Relaxed point defects in TeIn2S2 (R3m)

Each is one defect in a periodic cell, named by the atoms that it adds and removes. Nearby atoms may have rearranged, and its site needn't be the most stable one. Unless it was free, the lattice is the bulk crystal's, which may come from another functional.

One S vacancy (In20S19Te10, charge +2), loosely relaxed in r2SCAN+rVV10:
49
Lattice="-10.1136 3.5035 0 -4.0455 -4.6713 -9.5852 -6.0682 -5.8391 9.5852" pbc="T T T"
Te -4.057 -4.661 -9.491
In -10.096 -3.511 -8.206
In -6.071 -3.512 -7.993
S -9.902 -3.607 -5.776
S -5.939 -3.558 -5.536
S -14.144 -3.364 -5.509
S -12.247 -0.075 -5.506
In -6.4 -6.054 -4.426
In -11.764 -2.543 -4.43
In -4.016 -1.927 -4.426
In -10.135 -5.906 -4.131
In -7.99 -2.328 -4.124
S -16.215 -4.651 -2.99
S -8.067 -4.725 -3.015
S -12.097 -4.645 -2.994
S -10.087 -1.236 -3.003
S -5.983 -1.139 -2.978
Te -14.155 -3.484 0.045
Te -10.127 -3.469 -0.015
Te -6.112 -3.538 -0.029
Te -3.986 0.023 -0.019
Te -12.184 -7.036 0.067
Te -8.066 -7.046 0.087
Te -16.228 -6.94 0.085
Te -12.1 -0.005 0.101
Te -8.147 -0.004 0.082
In -10.124 -5.818 1.396
In -4.094 -2.328 1.381
In -14.169 -5.823 1.544
In -6.058 -5.824 1.541
In -12.132 -2.366 1.545
In -8.105 -2.368 1.517
In -18.25 -5.845 1.622
In -10.113 1.215 1.617
S -10.118 -5.617 3.829
S -4.217 -2.454 3.815
S -8.109 -2.303 3.946
S -6.098 -5.865 3.964
S -14.152 -5.83 3.967
S -12.153 -2.304 3.968
In -16.176 -4.685 5.458
In -12.163 -4.592 5.468
In -8.057 -4.606 5.472
In -14.194 -1.248 5.469
In -10.124 -1.169 5.469
S -8.108 -6.997 6.591
S -14.181 -3.527 6.682
S -10.109 -3.485 6.651
S -6.043 -3.516 6.665

One S vacancy (In20S19Te10, charge -2), loosely relaxed in r2SCAN+rVV10:
49
Lattice="-10.1136 3.5035 0 -4.0455 -4.6713 -9.5852 -6.0682 -5.8391 9.5852" pbc="T T T"
Te -13.941 -0.963 -9.02
In -10.068 -3.452 -8.137
In -6.228 -3.529 -8.127
In -12.503 -0.343 -6.464
S -14.421 -3.764 -5.791
S -9.893 -3.726 -5.735
S -6.251 -3.55 -5.718
In -12.159 -2.397 -4.51
In -3.936 -2.348 -4.46
In -10.07 -5.852 -4.211
In -6.066 -5.846 -4.16
In -8.044 -2.367 -4.146
S -12.122 -4.635 -3.123
S -14.181 -1.18 -3.094
S -5.907 -1.212 -3.089
S -10.044 -1.132 -3.078
S -16.168 -4.686 -2.978
S -8.084 -4.709 -2.943
Te -4.091 0.007 -0.163
Te -14.161 -3.491 -0.059
Te -10.146 -3.497 -0.055
Te -12.194 0.027 -0.136
Te -8.138 -7.166 0.031
Te -12.246 -6.986 0.024
Te -6.105 -3.56 -0.014
Te -8.068 0.027 -0.028
Te -16.593 -6.668 0.829
In -10.077 -5.886 1.403
In -6.162 -5.946 1.432
In -12.152 -2.292 1.423
In -8.115 -2.338 1.425
In -4.091 -2.309 1.407
In -10.182 1.123 1.399
In -14.142 -5.734 1.57
S -10.089 -5.616 3.821
S -4.03 -2.358 3.837
S -8.069 -2.347 3.843
S -5.982 -5.882 3.871
S -12.169 -2.353 3.851
S -14.055 -5.734 3.996
In -8.018 -4.671 5.333
In -12.05 -4.669 5.411
In -10.113 -1.185 5.368
In -14.094 -1.128 5.356
In -15.919 -4.567 5.666
S -7.959 -6.992 6.527
S -6.03 -3.511 6.544
S -10.044 -3.485 6.578
S -13.965 -3.386 6.718

One S vacancy (In20S19Te10, charge +1, atomic moments summing to 0.6 μB), relaxed in r2SCAN+rVV10:
49
Lattice="-10.1136 3.5035 0 -4.0455 -4.6713 -9.5852 -6.0682 -5.8391 9.5852" pbc="T T T"
Te -4.065 -4.672 -9.454
In -10.107 -3.519 -8.198
In -6.113 -3.521 -7.978
S -9.863 -3.625 -5.775
S -5.935 -3.553 -5.542
S -14.136 -3.361 -5.532
S -12.223 -0.068 -5.521
In -6.384 -6.032 -4.381
In -11.761 -2.542 -4.432
In -4.015 -1.939 -4.366
In -10.137 -5.906 -4.132
In -7.961 -2.338 -4.122
S -16.238 -4.691 -2.977
S -12.095 -4.671 -2.993
S -8.115 -4.716 -2.982
S -10.048 -1.234 -3.004
S -6.024 -1.085 -2.946
Te -14.158 -3.494 0.035
Te -10.13 -3.484 -0.013
Te -6.099 -3.536 -0.031
Te -8.133 -0.014 0.028
Te -4.001 0.012 -0.04
Te -16.225 -6.956 0.059
Te -12.166 -7.041 0.071
Te -8.077 -7.042 0.08
Te -12.115 -0.006 0.066
In -10.123 -5.826 1.439
In -4.084 -2.322 1.404
In -14.172 -5.84 1.529
In -6.059 -5.829 1.528
In -12.136 -2.357 1.532
In -8.103 -2.361 1.499
In -18.23 -5.849 1.625
In -10.097 1.162 1.606
S -4.223 -2.466 3.837
S -6.107 -5.868 3.946
S -14.15 -5.827 3.948
S -10.117 -5.584 3.865
S -8.112 -2.291 3.926
S -12.158 -2.289 3.953
In -16.194 -4.699 5.448
In -12.17 -4.578 5.471
In -8.06 -4.595 5.471
In -14.206 -1.252 5.463
In -10.128 -1.137 5.459
S -8.063 -6.95 6.615
S -10.11 -3.462 6.644
S -14.197 -3.527 6.664
S -6.047 -3.516 6.661

One S vacancy (In20S19Te10, charge -1, atomic moments summing to 0.6 μB), loosely relaxed in r2SCAN+rVV10:
49
Lattice="-10.1136 3.5035 0 -4.0455 -4.6713 -9.5852 -6.0682 -5.8391 9.5852" pbc="T T T"
Te -13.986 -1.04 -9.235
In -10.065 -3.559 -8.153
In -6.163 -3.533 -8.172
In -12.437 -0.124 -6.789
S -14.282 -3.636 -5.775
S -9.988 -3.657 -5.732
S -6.204 -3.506 -5.749
In -12.138 -2.338 -4.448
In -4.038 -2.337 -4.385
In -10.082 -5.84 -4.187
In -6.058 -5.835 -4.215
In -8.075 -2.351 -4.177
S -12.118 -4.619 -3.095
S -5.991 -1.201 -3.054
S -14.134 -1.143 -3.145
S -10.1 -1.124 -3.11
S -8.059 -4.693 -2.979
S -16.145 -4.645 -2.988
Te -12.178 -0.016 -0.09
Te -4.059 -0.038 -0.147
Te -12.234 -6.988 -0.005
Te -6.105 -3.561 -0.021
Te -14.179 -3.512 -0.029
Te -10.134 -3.523 -0.048
Te -8.085 -0.03 -0.036
Te -8.131 -7.321 0.468
Te -16.524 -6.842 0.618
In -8.117 -2.366 1.446
In -12.151 -2.335 1.45
In -4.074 -2.343 1.42
In -10.157 1.127 1.396
In -6.085 -5.872 1.502
In -14.193 -5.806 1.536
In -10.169 -5.838 1.46
S -5.946 -5.818 3.934
S -10.128 -5.694 3.888
S -8.075 -2.351 3.863
S -12.128 -2.326 3.879
S -4.03 -2.329 3.85
S -14.093 -5.744 3.966
In -8.026 -4.652 5.37
In -12.066 -4.649 5.427
In -10.097 -1.163 5.385
In -14.09 -1.106 5.405
In -15.931 -4.557 5.594
S -8.018 -7.052 6.445
S -10.051 -3.481 6.597
S -6.028 -3.488 6.585
S -13.992 -3.405 6.708

One Te vacancy (In20S20Te9, charge +2), relaxed in r2SCAN+rVV10:
49
Lattice="-10.1136 3.5035 0 -4.0455 -4.6713 -9.5852 -6.0682 -5.8391 9.5852" pbc="T T T"
In -10.091 -3.504 -8.066
In -6.388 -3.33 -7.908
S -10.082 -3.512 -5.65
S -5.992 -3.541 -5.596
S -14.133 -3.433 -5.576
S -12.185 -0.048 -5.611
In -10.097 -5.879 -4.174
In -12.075 -2.37 -4.066
In -8.071 -2.347 -4.126
In -4.021 -2.284 -4.073
In -6.079 -5.871 -4.049
S -16.173 -4.706 -2.956
S -12.095 -4.719 -2.952
S -14.123 -1.162 -2.951
S -10.072 -1.162 -2.965
S -6.07 -1.139 -2.968
S -8.089 -4.693 -2.948
Te -12.117 -7.082 -0.03
Te -8.226 -7.101 -0.037
Te -16.255 -7.023 -0.026
Te -14.189 -3.471 -0.048
Te -10.142 -3.481 -0.015
Te -6.1 -3.499 -0.035
Te -3.99 -0.036 0.007
Te -12.099 0.13 -0.004
Te -8.102 0.103 -0.016
In -6.148 -5.856 1.436
In -14.155 -5.802 1.434
In -10.158 -5.797 1.508
In -4.096 -2.386 1.529
In -12.179 -2.304 1.456
In -8.109 -2.328 1.464
In -17.901 -5.673 1.659
In -10.096 0.797 1.698
S -14.163 -5.862 3.865
S -6.106 -5.865 3.861
S -10.13 -5.837 3.918
S -12.133 -2.289 3.879
S -8.103 -2.299 3.886
S -4.025 -2.33 3.934
In -16.163 -4.665 5.419
In -12.137 -4.653 5.381
In -8.085 -4.669 5.39
In -14.151 -1.179 5.39
In -10.099 -1.185 5.462
S -8.055 -6.988 6.613
S -14.149 -3.504 6.567
S -10.11 -3.517 6.588
S -6.062 -3.544 6.571

One Te vacancy (In20S20Te9, charge -2), loosely relaxed in r2SCAN+rVV10:
49
Lattice="-10.1136 3.5035 0 -4.0455 -4.6713 -9.5852 -6.0682 -5.8391 9.5852" pbc="T T T"
In -9.914 -3.456 -8.157
In -5.545 -3.415 -8.07
S -10.114 -3.54 -5.716
S -12.229 -0.049 -5.678
S -14.154 -3.605 -5.594
S -6.156 -3.532 -5.615
In -10.107 -5.859 -4.164
In -12.202 -2.355 -4.201
In -8.105 -2.387 -4.16
In -4.088 -2.423 -4.199
In -6.052 -5.848 -4.134
S -12.087 -4.688 -2.962
S -10.137 -1.203 -3.018
S -6.059 -1.167 -3.006
S -16.21 -4.688 -2.937
S -8.115 -4.71 -2.942
S -14.176 -1.203 -2.909
Te -12.318 -6.929 0.022
Te -10.07 -3.456 0.023
Te -7.906 -0.018 -0.029
Te -8.235 -7.189 0.092
Te -16.432 -6.903 0.126
Te -6.01 -3.514 0.098
Te -14.132 -3.402 0.063
Te -3.716 0.057 0.142
Te -11.842 0.215 0.18
In -10.215 -5.823 1.43
In -18.953 -6.256 1.517
In -6.209 -5.938 1.46
In -14.331 -5.771 1.5
In -8.05 -2.271 1.504
In -3.943 -2.319 1.519
In -12.062 -2.205 1.497
In -9.69 1.563 1.536
S -6.091 -5.86 3.885
S -14.206 -5.824 3.919
S -10.169 -5.835 3.865
S -8.087 -2.351 3.916
S -4.046 -2.358 3.945
S -12.15 -2.327 3.919
In -16.217 -4.698 5.393
In -12.15 -4.683 5.399
In -8.113 -4.713 5.378
In -14.164 -1.178 5.435
In -10.11 -1.155 5.468
S -8.105 -7.028 6.564
S -6.097 -3.558 6.591
S -14.186 -3.513 6.592
S -10.119 -3.525 6.579

One Te vacancy (In20S20Te9, charge -1, atomic moments summing to 0.6 μB), loosely relaxed in r2SCAN+rVV10:
49
Lattice="-10.1136 3.5035 0 -4.0455 -4.6713 -9.5852 -6.0682 -5.8391 9.5852" pbc="T T T"
In -9.901 -3.451 -8.119
In -5.606 -3.546 -8.079
S -10.092 -3.527 -5.692
S -12.211 -0.037 -5.674
S -14.145 -3.543 -5.624
S -6.095 -3.533 -5.638
In -10.1 -5.867 -4.164
In -8.111 -2.376 -4.162
In -4.068 -2.412 -4.171
In -12.185 -2.334 -4.173
In -6.038 -5.844 -4.134
S -16.177 -4.686 -2.96
S -12.096 -4.688 -2.978
S -8.092 -4.709 -2.959
S -10.129 -1.187 -3
S -6.076 -1.184 -2.997
S -14.164 -1.195 -2.897
Te -10.092 -3.459 -0.001
Te -7.954 0.071 0.019
Te -8.266 -7.206 0.097
Te -12.27 -7.014 0.058
Te -16.419 -6.914 0.119
Te -6.067 -3.53 0.07
Te -14.129 -3.414 0.054
Te -3.775 0.017 0.098
Te -11.9 0.22 0.133
In -18.86 -6.203 1.512
In -6.205 -5.954 1.465
In -14.299 -5.781 1.505
In -10.216 -5.795 1.462
In -4.006 -2.354 1.509
In -8.084 -2.253 1.494
In -12.065 -2.2 1.495
In -9.828 1.586 1.525
S -6.087 -5.862 3.887
S -14.193 -5.828 3.923
S -10.157 -5.836 3.89
S -4.039 -2.352 3.933
S -12.134 -2.325 3.913
S -8.09 -2.344 3.911
In -16.194 -4.686 5.402
In -12.141 -4.686 5.414
In -8.107 -4.71 5.385
In -14.149 -1.174 5.424
In -10.098 -1.172 5.447
S -8.096 -7.029 6.573
S -6.084 -3.558 6.587
S -14.169 -3.502 6.595
S -10.112 -3.525 6.589

One In vacancy (In19S20Te10, charge -3), relaxed in r2SCAN+rVV10:
49
Lattice="-10.1136 3.5035 0 -4.0455 -4.6713 -9.5852 -6.0682 -5.8391 9.5852" pbc="T T T"
In -5.959 -3.556 -8.115
In -10.116 -3.356 -8.107
S -14.168 -3.514 -5.684
S -10.09 -3.518 -5.669
S -6.07 -3.521 -5.676
S -12.125 0.002 -5.648
In -10.111 -5.81 -4.164
In -6.052 -5.833 -4.172
In -3.913 -2.407 -4.213
In -8.056 -2.342 -4.167
In -12.114 -2.206 -4.231
S -16.186 -4.678 -3
S -8.076 -4.678 -2.984
S -12.131 -4.623 -3.023
S -5.997 -1.213 -3.007
S -14.182 -1.208 -2.933
S -10.047 -1.213 -2.93
Te -8.071 -0.006 0.042
Te -8.103 -7.213 0.087
Te -12.184 -7 0.06
Te -20.026 -6.853 0.138
Te -10.107 -3.559 0.08
Te -14.151 -3.516 0.062
Te -6.07 -3.544 0.066
Te -12.097 0.032 0.073
Te -4.057 0.038 0.055
Te -16.485 -6.822 0.272
In -10.04 -5.98 1.488
In -6.18 -5.957 1.48
In -14.283 -5.913 1.493
In -12.128 -2.334 1.5
In -8.089 -2.332 1.495
In -4.058 -2.31 1.487
In -10.056 1.333 1.466
S -14.134 -5.85 3.928
S -10.116 -5.823 3.918
S -6.076 -5.816 3.914
S -12.142 -2.332 3.921
S -8.097 -2.325 3.915
S -4.054 -2.335 3.911
In -16.286 -4.749 5.379
In -12.142 -4.704 5.437
In -8.097 -4.69 5.435
In -14.175 -1.198 5.429
In -10.106 -1.147 5.42
S -14.191 -3.542 6.568
S -10.113 -3.494 6.594
S -6.068 -3.488 6.588
S -8.083 -6.972 6.66

One In vacancy (In19S20Te10, charge -2, atomic moments summing to 0.6 μB), relaxed in r2SCAN+rVV10:
49
Lattice="-10.1136 3.5035 0 -4.0455 -4.6713 -9.5852 -6.0682 -5.8391 9.5852" pbc="T T T"
In -5.921 -3.517 -8.085
In -10.025 -3.408 -8.125
S -14.146 -3.495 -5.681
S -10.067 -3.511 -5.687
S -6.048 -3.523 -5.664
S -12.121 0.013 -5.638
In -10.105 -5.809 -4.181
In -6.038 -5.833 -4.164
In -3.901 -2.407 -4.188
In -8.056 -2.35 -4.151
In -12.108 -2.201 -4.222
S -16.175 -4.679 -3.007
S -8.069 -4.687 -2.987
S -12.118 -4.623 -3.033
S -5.989 -1.214 -3.003
S -14.17 -1.206 -2.917
S -10.045 -1.218 -2.92
Te -8.237 -7.2 0.023
Te -10.138 -3.538 0.045
Te -8.02 -0.015 0.036
Te -3.96 -0.011 0.04
Te -12.3 -6.986 0.081
Te -6.101 -3.604 0.071
Te -14.202 -3.503 0.061
Te -12.054 0.076 0.065
Te -16.534 -6.869 0.233
Te -19.896 -6.786 0.152
In -6.268 -6.028 1.495
In -14.371 -5.856 1.549
In -10.142 -5.923 1.486
In -4.073 -2.367 1.487
In -12.15 -2.311 1.488
In -8.106 -2.348 1.494
In -9.978 1.323 1.483
S -10.114 -5.829 3.914
S -6.094 -5.838 3.909
S -12.138 -2.33 3.907
S -8.099 -2.327 3.91
S -4.045 -2.339 3.906
S -14.145 -5.848 3.957
In -16.279 -4.747 5.397
In -12.131 -4.701 5.445
In -8.097 -4.685 5.424
In -14.163 -1.194 5.41
In -10.095 -1.15 5.416
S -14.183 -3.53 6.567
S -10.113 -3.494 6.595
S -6.066 -3.494 6.569
S -8.065 -6.953 6.678

One interstitial S atom (In20S21Te10, charge -2), loosely relaxed in r2SCAN+rVV10:
51
Lattice="-10.1136 3.5035 0 -4.0455 -4.6713 -9.5852 -6.0682 -5.8391 9.5852" pbc="T T T"
In -10.094 -3.475 -8.036
In -5.953 -3.418 -7.972
S -6.909 -4.036 -5.825
S -11.285 -0.489 -5.836
S -14.184 -3.499 -5.663
S -10.194 -3.62 -5.606
In -6.134 -5.899 -4.185
In -12.063 -2.365 -4.168
In -8.097 -2.407 -4.172
In -10.081 -5.836 -4.118
In -4.011 -2.356 -4.023
S -14.137 -1.178 -3.099
S -6.019 -1.185 -3.108
S -16.172 -4.676 -2.949
S -12.143 -4.652 -2.914
S -8.106 -4.723 -2.864
S -10.001 -1.201 -2.913
Te -16.276 -7.007 0.024
Te -12.186 -6.998 -0.034
Te -8.079 -6.988 -0.025
Te -14.164 -3.5 0.043
Te -10.12 -3.515 -0.014
Te -4.045 0.039 0.016
Te -10.136 3.475 -0.013
Te -6.075 -3.459 0.086
Te -12.168 -0.001 0.07
Te -8.076 -0.026 0.086
In -14.226 -5.892 1.465
In -6.086 -5.84 1.483
In -12.102 -2.381 1.512
In -4.045 -2.243 1.546
In -10.112 1.175 1.5
In -10.148 -5.984 1.573
In -18.362 -5.74 1.622
In -8.17 -2.384 1.561
S -10.137 -8.15 3.084
S -10.051 -4.801 3.691
S -6.09 -5.874 3.9
S -13.958 -5.84 3.875
S -12.196 -2.182 3.924
S -4.139 -2.48 3.959
S -8.014 -2.179 3.975
In -12.057 -4.609 5.344
In -16.084 -4.75 5.351
In -8.096 -4.611 5.39
In -14.181 -1.198 5.412
In -10.098 -1.149 5.449
S -8.063 -7.035 6.46
S -6.076 -3.551 6.63
S -14.127 -3.539 6.569
S -10.1 -3.456 6.67

One interstitial Te atom (In20S20Te11, charge -2), loosely relaxed in r2SCAN+rVV10:
51
Lattice="-10.1136 3.5035 0 -4.0455 -4.6713 -9.5852 -6.0682 -5.8391 9.5852" pbc="T T T"
In -6.018 -3.475 -8.075
In -10.106 -3.483 -8.042
S -7.002 -4.112 -5.9
S -11.159 -0.534 -5.909
S -10.206 -3.638 -5.613
S -14.181 -3.458 -5.64
In -6.138 -5.891 -4.195
In -8.096 -2.412 -4.221
In -12.052 -2.342 -4.189
In -10.072 -5.833 -4.099
In -4.025 -2.347 -3.608
S -14.13 -1.249 -2.987
S -6.106 -1.145 -3.008
S -16.165 -4.679 -2.944
S -8.092 -4.702 -2.872
S -12.135 -4.637 -2.906
S -10.001 -1.195 -2.934
Te -12.184 -7.009 -0.113
Te -8.064 -6.986 -0.106
Te -10.138 -3.456 -0.09
Te -10.112 3.458 -0.068
Te -16.225 -7.041 -0.038
Te -4.089 -0.007 -0.026
Te -14.168 -3.516 0.077
Te -6.107 -3.469 0.135
Te -12.182 0.022 0.104
Te -8.106 -0.02 0.114
In -10.138 -5.891 1.442
In -14.187 -5.929 1.451
In -6.121 -5.874 1.49
In -18.273 -5.778 1.527
In -12.106 -2.376 1.516
In -10.122 1.217 1.521
In -8.22 -2.389 1.589
In -4.07 -2.248 1.58
Te -10.134 -8.134 3.25
S -10.023 -4.665 3.578
S -13.904 -5.871 3.862
S -6.114 -5.891 3.907
S -12.197 -2.156 3.926
S -4.152 -2.507 3.985
S -8.004 -2.141 3.995
In -16.093 -4.756 5.339
In -12.036 -4.6 5.29
In -8.095 -4.604 5.351
In -14.183 -1.209 5.439
In -10.087 -1.142 5.466
S -14.118 -3.56 6.547
S -8.004 -6.992 6.557
S -6.083 -3.555 6.637
S -10.095 -3.481 6.644

One interstitial Te atom (In20S20Te11, charge -1, atomic moments summing to 0.6 μB), loosely relaxed in r2SCAN+rVV10:
51
Lattice="-10.1136 3.5035 0 -4.0455 -4.6713 -9.5852 -6.0682 -5.8391 9.5852" pbc="T T T"
In -6.154 -3.553 -8.289
In -10.165 -3.408 -8.034
S -6.709 -4.066 -5.897
S -11.367 -0.434 -5.777
S -10.106 -3.621 -5.613
S -14.127 -3.499 -5.623
In -6.075 -5.952 -4.179
In -8.054 -2.424 -4.209
In -10.033 -5.857 -4.132
In -12.01 -2.373 -4.135
In -3.953 -2.382 -3.593
S -16.132 -4.723 -2.955
S -14.104 -1.274 -2.97
S -6.08 -1.172 -2.99
S -12.083 -4.681 -2.921
S -8.032 -4.726 -2.913
S -9.967 -1.213 -2.921
Te -12.244 -6.994 -0.165
Te -8.085 -7.016 -0.063
Te -10.146 -3.352 -0.137
Te -4.222 -0.005 -0.071
Te -10.096 3.468 -0.029
Te -16.33 -6.943 0.076
Te -14.165 -3.521 0.068
Te -6.123 -3.512 0.094
Te -8.122 0.008 0.107
Te -12.198 0.064 0.086
In -10.169 -5.749 1.247
In -14.211 -5.92 1.473
In -6.114 -5.888 1.502
In -8.177 -2.359 1.55
In -12.143 -2.33 1.496
In -4.122 -2.259 1.543
In -10.141 1.2 1.545
In -18.506 -5.656 1.72
Te -10.519 -7.93 3.304
S -9.961 -4.925 3.601
S -13.938 -5.894 3.888
S -6.067 -5.897 3.919
S -12.132 -2.225 3.91
S -4.109 -2.483 3.951
S -7.998 -2.194 3.96
In -12.03 -4.645 5.315
In -16.055 -4.754 5.385
In -8.028 -4.607 5.366
In -14.132 -1.226 5.414
In -10.05 -1.176 5.448
S -7.97 -6.982 6.578
S -14.077 -3.559 6.562
S -6.024 -3.552 6.624
S -10.07 -3.521 6.616

One interstitial In atom (In21S20Te10, charge +3), relaxed in r2SCAN+rVV10:
51
Lattice="-10.1136 3.5035 0 -4.0455 -4.6713 -9.5852 -6.0682 -5.8391 9.5852" pbc="T T T"
In -6.066 -3.459 -8.262
In -10.096 -3.517 -8.216
S -10.019 -3.635 -5.774
S -6.06 -3.514 -5.833
S -14.073 -3.461 -5.702
S -12.132 -0.058 -5.725
In -11.94 -2.423 -4.405
In -8.078 -2.297 -4.426
In -3.986 -2.334 -4.428
In -10.28 -5.957 -4.298
In -6.034 -5.915 -4.337
S -10.074 -1.22 -3.091
S -16.14 -4.655 -2.98
S -12.061 -4.612 -3.006
S -7.929 -4.575 -3.014
S -6.032 -1.33 -3.045
S -2.076 -1.263 -2.992
S -14.279 -1.106 -3.015
In -6.049 -3.488 -1.825
Te -12.129 -6.952 -0.1
Te -8.106 0.004 -0.073
Te -4.056 -0.01 -0.132
Te -16.184 -6.975 -0.003
Te -8.124 -6.982 0.013
Te -14.197 -3.504 -0.034
Te -10.152 -3.488 -0.032
Te -12.146 0.01 0.02
Te -6.08 -3.515 0.911
In -18.277 -5.885 1.42
In -10.091 1.238 1.435
In -14.123 -5.87 1.452
In -10.157 -5.813 1.474
In -12.203 -2.342 1.457
In -8.415 -2.144 1.595
In -3.779 -2.098 1.613
In -6.082 -6.224 1.669
S -14.087 -5.776 3.889
S -10.17 -5.796 3.912
S -12.146 -2.201 3.88
S -6.061 -5.907 4.046
S -8.249 -2.371 3.989
S -4.063 -2.279 4.01
In -12.117 -4.442 5.233
In -8.122 -4.752 5.528
In -16.151 -4.666 5.491
In -14.132 -1.204 5.512
In -10.087 -1.164 5.526
S -10.141 -3.547 6.646
S -6.063 -3.506 6.601
S -14.078 -3.557 6.65
Te -6.087 -5.843 9.452

One interstitial In atom (In21S20Te10, charge +1), loosely relaxed in r2SCAN+rVV10:
51
Lattice="-10.1136 3.5035 0 -4.0455 -4.6713 -9.5852 -6.0682 -5.8391 9.5852" pbc="T T T"
In -6.004 -3.391 -8.143
In -10.176 -3.352 -7.958
S -12.041 -0.011 -5.882
S -6.037 -3.524 -5.74
S -10.076 -3.513 -5.558
S -14.077 -3.535 -5.502
In -3.96 -2.282 -4.804
In -8.077 -2.29 -4.207
In -5.996 -5.879 -4.056
In -12.021 -2.381 -4.105
In -9.998 -5.854 -3.942
S -5.961 -1.168 -3.193
S -14.047 -1.09 -3.12
S -10.061 -1.082 -3.003
S -7.962 -4.573 -2.925
S -16.053 -4.702 -2.83
S -12.031 -4.678 -2.831
In -4.017 -2.332 -1.647
Te -16.152 -7.013 -0.069
Te -12.153 -6.96 -0.096
Te -8.042 -6.917 -0.108
Te -14.164 -3.403 0.039
Te -10.134 -3.347 0.008
Te -0.046 -0.048 -0.037
Te -8.085 0.04 0.158
Te -4.106 0.062 0.246
Te -6.125 -3.464 0.304
Te -12.115 0.021 0.383
In -18.207 -5.783 1.275
In -10.105 -5.773 1.301
In -14.165 -5.804 1.417
In -6.11 -5.904 1.606
In -12.163 -2.423 1.66
In -8.197 -2.277 1.673
In -10.043 1.285 1.681
In -4.08 -2.266 1.792
S -10.058 -5.723 3.728
S -14.108 -5.795 3.845
S -5.971 -5.819 4.012
S -12.068 -2.321 4.064
S -8.007 -2.288 4.079
S -3.985 -2.36 4.193
In -16.087 -4.661 5.332
In -12.091 -4.618 5.398
In -8.016 -4.628 5.421
In -14.064 -1.202 5.617
In -9.998 -1.214 5.581
S -8.128 -7.057 6.394
S -14.108 -3.565 6.67
S -10.046 -3.598 6.652
S -6.011 -3.563 6.749

One interstitial In atom (In21S20Te10, charge +2, atomic moments summing to 0.7 μB), loosely relaxed in r2SCAN+rVV10:
51
Lattice="-10.1136 3.5035 0 -4.0455 -4.6713 -9.5852 -6.0682 -5.8391 9.5852" pbc="T T T"
In -5.987 -3.404 -8.182
In -10.199 -3.372 -7.986
S -12.034 -0.022 -5.874
S -6.05 -3.539 -5.771
S -10.056 -3.522 -5.584
S -14.086 -3.48 -5.501
In -3.97 -2.287 -4.854
In -8.068 -2.319 -4.198
In -12.008 -2.376 -4.127
In -6.018 -5.87 -4.044
In -10.017 -5.848 -3.945
S -5.906 -1.208 -3.174
S -14.058 -1.042 -3.108
S -10.061 -1.109 -2.993
S -7.968 -4.574 -2.904
S -16.055 -4.696 -2.834
S -12.041 -4.657 -2.843
In -4.009 -2.349 -1.688
Te -16.126 -7.017 -0.053
Te -12.146 -6.957 -0.094
Te -8.042 -6.909 -0.093
Te -10.119 -3.348 0.007
Te -14.16 -3.421 0.07
Te -8.112 0.052 0.122
Te -4.101 0.025 0.22
Te -6.098 -3.454 0.324
Te -12.137 0.048 0.376
In -18.191 -5.784 1.277
In -10.103 -5.767 1.311
In -14.14 -5.832 1.464
In -6.106 -5.921 1.616
In -12.15 -2.424 1.645
In -8.207 -2.238 1.66
In -10.04 1.334 1.669
In -4.076 -2.258 1.822
S -10.063 -5.715 3.741
S -14.079 -5.823 3.898
S -6.023 -5.84 4.033
S -12.077 -2.3 4.05
S -8.021 -2.286 4.067
S -4.001 -2.351 4.207
In -16.079 -4.69 5.352
In -12.07 -4.605 5.407
In -8.031 -4.622 5.428
In -14.073 -1.203 5.619
In -10.005 -1.201 5.575
S -8.172 -7.094 6.416
S -14.102 -3.57 6.669
S -10.043 -3.591 6.663
S -6.025 -3.561 6.747
Te -6.093 -5.867 9.504

S in place of one In atom (In19S21Te10, charge +1), loosely relaxed in r2SCAN+rVV10:
50
Lattice="-10.1136 3.5035 0 -4.0455 -4.6713 -9.5852 -6.0682 -5.8391 9.5852" pbc="T T T"
In -10.125 -3.46 -8.081
In -6.022 -3.53 -8.099
S -14.108 -3.488 -5.66
S -6.046 -3.495 -5.666
S -12.051 -0.001 -5.739
S -10.106 -3.505 -5.65
In -10.073 -5.893 -4.163
In -6.019 -5.839 -4.186
In -8.109 -2.361 -4.155
In -12.105 -2.479 -4.071
In -4.139 -2.277 -4.093
S -16.128 -4.666 -2.99
S -8.059 -4.714 -2.982
S -10.132 -1.16 -2.999
S -14.081 -1.141 -3.033
S -6.121 -1.15 -2.951
S -12.099 -4.766 -2.943
Te -10.034 -10.427 -0.05
Te -8.167 -7.143 -0.01
Te -12.283 -7.016 0.031
Te -6.112 -3.566 0.015
Te -14.159 -3.467 0.004
Te -10.111 -3.54 0.027
Te -8.083 -0.015 0.038
Te -4.054 0.016 0.03
Te -12.098 0.083 0.043
Te -16.451 -6.844 0.165
In -10.192 -5.9 1.472
In -6.153 -5.927 1.48
In -14.245 -5.774 1.522
In -8.097 -2.356 1.51
In -4.097 -2.361 1.484
In -12.122 -2.293 1.483
In -10.053 1.273 1.495
S -18.269 -5.801 1.868
S -10.121 -5.874 3.91
S -6.047 -5.86 3.911
S -14.173 -5.814 3.946
S -8.076 -2.356 3.93
S -12.117 -2.333 3.908
S -4.026 -2.332 3.908
In -12.104 -4.664 5.404
In -8.063 -4.685 5.402
In -10.096 -1.204 5.418
In -14.107 -1.145 5.395
In -16.04 -4.609 5.5
S -8.067 -7.05 6.548
S -6.034 -3.55 6.601
S -14.067 -3.459 6.64
S -10.096 -3.535 6.611
